Relaxed crystal structures

Sr2Ni3Ge2 (R-3m), relaxed in r2SCAN:
{"group": "R-3m", "cell": {"a": 5.559, "c": 16.59}, "sites": [["Ni", "9d", 0.5, 0, 0.5], ["Sr", "3a", 0, 0, 0], ["Sr", "3b", 0, 0, 0.5], ["Ge", "6c", 0, 0, 0.2687]]}

Sr2Ni3Se2 (R-3m), relaxed in r2SCAN:
{"group": "R-3m", "cell": {"a": 5.63, "c": 16.126}, "sites": [["Ni", "9d", 0.5, 0, 0.5], ["Sr", "3a", 0, 0, 0], ["Sr", "3b", 0, 0, 0.5], ["Se", "6c", 0, 0, 0.2671]]}

Ni3Te2S2 (R-3m), relaxed in r2SCAN:
{"group": "R-3m", "cell": {"a": 6.068, "c": 11.891}, "sites": [["Ni", "9d", 0.5, 0, 0.5], ["Te", "3a", 0, 0, 0], ["Te", "3b", 0, 0, 0.5], ["S", "6c", 0, 0, 0.273]]}

Ni3Bi2Se2 (R-3c), relaxed in r2SCAN:
{"group": "R-3c", "cell": {"a": 5.894, "c": 26.918}, "sites": [["Ni", "18e", 0.4624, 0, 0.25], ["Bi", "6a", 0, 0, 0.25], ["Bi", "6b", 0, 0, 0], ["Se", "12c", 0, 0, 0.1386]]}

Ni3Bi2Te2 (R-3c), relaxed in r2SCAN:
{"group": "R-3c", "cell": {"a": 5.874, "c": 29.395}, "sites": [["Ni", "18e", 0.4784, 0, 0.25], ["Bi", "6a", 0, 0, 0.25], ["Bi", "6b", 0, 0, 0], ["Te", "12c", 0, 0, 0.1427]]}

Ni3Te2S2 (R-3c), relaxed in r2SCAN:
{"group": "R-3c", "cell": {"a": 6.082, "c": 23.691}, "sites": [["Ni", "18e", 0.4189, 0, 0.25], ["Te", "6a", 0, 0, 0.25], ["Te", "6b", 0, 0, 0], ["S", "12c", 0, 0, 0.1335]]}

Ni3Sb2S2 (R-3c), relaxed in r2SCAN:
{"group": "R-3c", "cell": {"a": 5.828, "c": 24.61}, "sites": [["Ni", "18e", 0.4416, 0, 0.25], ["Sb", "6a", 0, 0, 0.25], ["Sb", "6b", 0, 0, 0], ["S", "12c", 0, 0, 0.1366]]}
